Relaxed surfaces of NdNiSb2 (P4/nmm)

Miller indices refer to the conventional cell with roughly a = 4.4 Å, c = 9.8 Å. A slab's termination, or an adsorbate's site, needn't be the most stable one. Unless it was free, the lattice is the bulk crystal's, which may come from another functional.

A (101) slab with C added as an adsorbate (1 C, 8 Nd, 8 Ni and 16 Sb atoms), relaxed in RPBE with the first 16 atoms held:
33
Lattice="8.8953 0 0 0 10.8348 0 0 0 22.6794" pbc="T T F"
Sb 1.112 7.79 6.366
Sb 5.56 7.79 6.366
Sb 1.112 2.941 7.006
Sb 5.56 2.941 7.006
Ni 3.336 8.438 7.358
Ni 7.783 8.438 7.358
Nd 3.336 5.618 8.006
Nd 7.783 5.618 8.006
Nd 1.112 10.644 8.149
Nd 5.56 10.644 8.149
Sb 3.336 2.354 8.885
Sb 7.783 2.354 8.885
Ni 1.112 7.704 8.996
Ni 5.56 7.704 8.996
Sb 3.336 8.868 9.814
Sb 7.783 8.868 9.814
Sb 1.147 5.538 10.457
Sb 5.525 5.538 10.457
Ni 7.783 6.646 10.957
Sb 1.097 1.177 11.293
Sb 5.574 1.177 11.293
Ni 3.336 6.751 11.429
Nd 3.336 3.595 11.898
Nd 7.783 3.787 12.035
Nd 1.02 8.81 12.179
Nd 5.651 8.81 12.179
Ni 1.445 5.959 13.008
Ni 5.226 5.959 13.008
C 3.336 5.701 13.107
Sb 3.336 0.588 13.175
Sb 7.783 0.659 13.187
Sb 7.783 6.616 13.61
Sb 3.336 7.555 14.233

A (101) slab with C added as an adsorbate (1 C, 8 Nd, 8 Ni and 16 Sb atoms), relaxed in RPBE with the first 16 atoms held:
33
Lattice="8.8953 0 0 0 10.8348 0 0 0 22.6794" pbc="T T F"
Sb 1.112 7.79 6.366
Sb 5.56 7.79 6.366
Sb 1.112 2.941 7.006
Sb 5.56 2.941 7.006
Ni 3.336 8.438 7.358
Ni 7.783 8.438 7.358
Nd 3.336 5.618 8.006
Nd 7.783 5.618 8.006
Nd 1.112 10.644 8.149
Nd 5.56 10.644 8.149
Sb 3.336 2.354 8.885
Sb 7.783 2.354 8.885
Ni 1.112 7.704 8.996
Ni 5.56 7.704 8.996
Sb 3.336 8.868 9.814
Sb 7.783 8.868 9.814
Sb 1.109 5.415 10.292
Sb 5.55 5.596 10.51
Ni 7.906 6.716 11.08
Sb 1.089 1.123 11.313
Sb 5.557 1.227 11.279
Ni 3.172 6.686 11.34
Nd 3.301 3.697 12.012
Nd 7.755 3.704 11.978
Nd 5.516 8.86 12.163
Nd 1.241 8.645 12.307
Ni 0.882 5.833 12.769
Ni 5.041 6.027 13.019
C 3.729 7.373 13.023
Sb 3.349 0.63 13.175
Sb 7.754 0.625 13.187
Sb 7.487 6.512 13.643
Sb 2.722 6.053 14.451

A (101) slab with O added as an adsorbate (8 Nd, 8 Ni, 1 O and 16 Sb atoms), relaxed in RPBE with the first 16 atoms held:
33
Lattice="8.8953 0 0 0 10.8348 0 0 0 22.6794" pbc="T T F"
Sb 1.112 7.79 6.366
Sb 5.56 7.79 6.366
Sb 1.112 2.941 7.006
Sb 5.56 2.941 7.006
Ni 3.336 8.438 7.358
Ni 7.783 8.438 7.358
Nd 3.336 5.618 8.006
Nd 7.783 5.618 8.006
Nd 1.112 10.644 8.149
Nd 5.56 10.644 8.149
Sb 3.336 2.354 8.885
Sb 7.783 2.354 8.885
Ni 1.112 7.704 8.996
Ni 5.56 7.704 8.996
Sb 3.336 8.868 9.814
Sb 7.783 8.868 9.814
Sb 5.56 5.5 10.41
Sb 1.112 5.618 10.421
Sb 1.112 1.094 11.218
Ni 3.382 6.644 11.223
Ni 7.737 6.644 11.223
Sb 5.559 1.253 11.325
Nd 5.56 8.864 12.137
Nd 1.112 8.736 12.182
Nd 3.034 3.731 12.295
Nd 8.085 3.731 12.295
Ni 5.56 6.009 12.84
Ni 1.112 5.954 13.044
Sb 3.317 0.529 13.131
Sb 7.802 0.529 13.131
O 1.112 3.961 13.354
Sb 3.39 6.864 13.795
Sb 7.73 6.864 13.795

A (101) slab (8 Nd, 8 Ni and 16 Sb atoms), relaxed in RPBE with the first 16 atoms held:
32
Lattice="8.8953 0 0 0 10.8348 0 0 0 22.6794" pbc="T T F"
Sb 1.112 7.79 6.366
Sb 5.56 7.79 6.366
Sb 1.112 2.941 7.006
Sb 5.56 2.941 7.006
Ni 3.336 8.438 7.358
Ni 7.783 8.438 7.358
Nd 3.336 5.618 8.006
Nd 7.783 5.618 8.006
Nd 1.112 10.644 8.149
Nd 5.56 10.644 8.149
Sb 3.336 2.354 8.885
Sb 7.783 2.354 8.885
Ni 1.112 7.704 8.996
Ni 5.56 7.704 8.996
Sb 3.336 8.868 9.814
Sb 7.783 8.868 9.814
Sb 1.112 5.506 10.368
Sb 5.56 5.504 10.367
Ni 3.337 6.666 11.179
Ni 7.782 6.666 11.179
Sb 1.112 1.179 11.296
Sb 5.56 1.18 11.296
Nd 3.335 3.731 12.04
Nd 7.784 3.731 12.04
Nd 1.112 8.739 12.174
Nd 5.56 8.741 12.175
Ni 1.112 5.917 12.827
Ni 5.56 5.92 12.825
Sb 3.336 0.597 13.17
Sb 7.783 0.597 13.17
Sb 3.336 6.579 13.811
Sb 7.783 6.579 13.811
